Relaxed surfaces of PdGe2Te3Ir2Al (P21/c)

Miller indices refer to the conventional cell with roughly a = 19.5 Å, b = 6.4 Å, c = 6.5 Å, beta = 116.0°. A slab's termination, or an adsorbate's site, needn't be the most stable one. Unless it was free, the lattice is the bulk crystal's, which may come from another functional.

A (100) slab (4 Al, 8 Ge, 8 Ir, 4 Pd and 12 Te atoms), relaxed in r2SCAN+rVV10:
36
Lattice="6.4253 0 0 0 6.5113 0 0 0 29.9263" pbc="T T F"
Te 3.908 1.801 7.072
Te 5.73 5.057 7.072
Pd 0.016 0.958 7.93
Pd 3.197 4.214 7.93
Ge 2.307 0.078 8.354
Ge 0.906 3.333 8.354
Al 5.378 0.235 10.066
Al 4.26 3.491 10.066
Ir 0.01 2.474 10.411
Ir 3.203 5.729 10.411
Te 2.469 1.698 11.13
Te 0.744 4.954 11.13
Te 5.651 2.28 12.961
Te 3.987 5.536 12.961
Ir 3.165 1.482 13.691
Ir 0.048 4.737 13.691
Ge 0.97 0.477 14.102
Ge 2.242 3.733 14.102
Ge 4.183 0.772 15.825
Ge 5.455 4.028 15.825
Ir 3.261 3.023 16.235
Ir 6.377 6.279 16.235
Te 0.774 2.225 16.965
Te 2.439 5.481 16.965
Te 3.957 2.807 18.796
Te 5.681 6.063 18.796
Ir 6.416 2.031 19.516
Ir 3.222 5.287 19.516
Al 2.166 1.014 19.86
Al 1.047 4.27 19.86
Ge 5.52 1.172 21.572
Ge 4.118 4.427 21.572
Pd 3.228 0.291 21.996
Pd 6.41 3.547 21.996
Te 2.518 2.704 22.855
Te 0.695 5.96 22.855

A (100) slab with CO added as an adsorbate (4 Al, 1 C, 8 Ge, 8 Ir, 1 O, 4 Pd and 12 Te atoms), relaxed in r2SCAN+rVV10 with the first 18 atoms held:
38
Lattice="6.4253 0 0 0 6.5113 0 0 0 29.9263" pbc="T T F"
Te 3.908 1.801 5.822
Te 5.73 5.057 5.822
Pd 0.016 0.958 6.68
Pd 3.197 4.214 6.68
Ge 2.307 0.078 7.104
Ge 0.906 3.333 7.104
Al 5.378 0.235 8.816
Al 4.26 3.491 8.816
Ir 0.01 2.474 9.161
Ir 3.203 5.729 9.161
Te 2.469 1.698 9.88
Te 0.744 4.954 9.88
Te 5.651 2.28 11.711
Te 3.987 5.536 11.711
Ir 3.165 1.482 12.441
Ir 0.048 4.737 12.441
Ge 0.97 0.477 12.852
Ge 2.242 3.733 12.852
Ge 4.182 0.768 14.571
Ge 5.453 4.022 14.571
Ir 3.258 3.018 14.979
Ir 6.377 6.273 14.983
Te 0.775 2.215 15.708
Te 2.439 5.479 15.72
Te 3.955 2.776 17.537
Te 5.681 6.034 17.543
Ir 0.002 1.99 18.256
Ir 3.227 5.265 18.273
Al 1.059 4.234 18.583
Al 2.188 0.989 18.667
Ge 5.578 1.107 20.301
Ge 4.136 4.323 20.277
Pd 6.42 3.487 20.734
Pd 3.293 0.139 20.889
Te 2.466 2.661 21.558
Te 0.7 5.889 21.603
C 3.827 6.215 22.763
O 3.98 6.079 23.879

A (100) slab (4 Al, 8 Ge, 8 Ir, 4 Pd and 12 Te atoms), relaxed in HSE06+D4 with the first 18 atoms held:
36
Lattice="6.4253 0 0 0 6.5113 0 0 0 29.9263" pbc="T T F"
Te 3.908 1.801 5.822
Te 5.73 5.057 5.822
Pd 0.016 0.958 6.68
Pd 3.197 4.214 6.68
Ge 2.307 0.078 7.104
Ge 0.906 3.333 7.104
Al 5.378 0.235 8.816
Al 4.26 3.491 8.816
Ir 0.01 2.474 9.161
Ir 3.203 5.729 9.161
Te 2.469 1.698 9.88
Te 0.744 4.954 9.88
Te 5.651 2.28 11.711
Te 3.987 5.536 11.711
Ir 3.165 1.482 12.441
Ir 0.048 4.737 12.441
Ge 0.97 0.477 12.852
Ge 2.242 3.733 12.852
Ge 4.186 0.74 14.544
Ge 5.452 3.996 14.544
Ir 3.256 2.99 14.95
Ir 6.382 6.245 14.95
Te 0.771 2.188 15.635
Te 2.442 5.444 15.635
Te 3.954 2.774 17.473
Te 5.684 6.029 17.473
Ir 6.407 2.002 18.14
Ir 3.231 5.258 18.14
Al 2.157 0.982 18.469
Al 1.056 4.238 18.469
Ge 5.498 1.09 20.156
Ge 4.14 4.346 20.156
Pd 3.222 0.211 20.604
Pd 6.416 3.467 20.604
Te 2.513 2.638 21.365
Te 0.7 5.893 21.365

A (100) slab with CO added as an adsorbate (4 Al, 1 C, 8 Ge, 8 Ir, 1 O, 4 Pd and 12 Te atoms), relaxed in HSE06+D4 with the first 18 atoms held:
38
Lattice="6.4253 0 0 0 6.5113 0 0 0 29.9263" pbc="T T F"
Te 3.908 1.801 5.822
Te 5.73 5.057 5.822
Pd 0.016 0.958 6.68
Pd 3.197 4.214 6.68
Ge 2.307 0.078 7.104
Ge 0.906 3.333 7.104
Al 5.378 0.235 8.816
Al 4.26 3.491 8.816
Ir 0.01 2.474 9.161
Ir 3.203 5.729 9.161
Te 2.469 1.698 9.88
Te 0.744 4.954 9.88
Te 5.651 2.28 11.711
Te 3.987 5.536 11.711
Ir 3.165 1.482 12.441
Ir 0.048 4.737 12.441
Ge 0.97 0.477 12.852
Ge 2.242 3.733 12.852
Ge 4.185 0.74 14.544
Ge 5.452 3.993 14.544
Ir 3.254 2.989 14.946
Ir 6.382 6.244 14.952
Te 0.775 2.185 15.634
Te 2.443 5.45 15.641
Te 3.951 2.759 17.465
Te 5.683 6.012 17.475
Ir 6.415 1.975 18.139
Ir 3.232 5.247 18.154
Al 2.182 0.968 18.533
Al 1.065 4.212 18.454
Ge 5.54 1.035 20.139
Ge 4.144 4.259 20.124
Pd 6.41 3.416 20.603
Pd 3.273 0.07 20.744
Te 2.455 2.596 21.32
Te 0.683 5.832 21.371
C 3.8 6.146 22.623
O 3.966 6.016 23.731
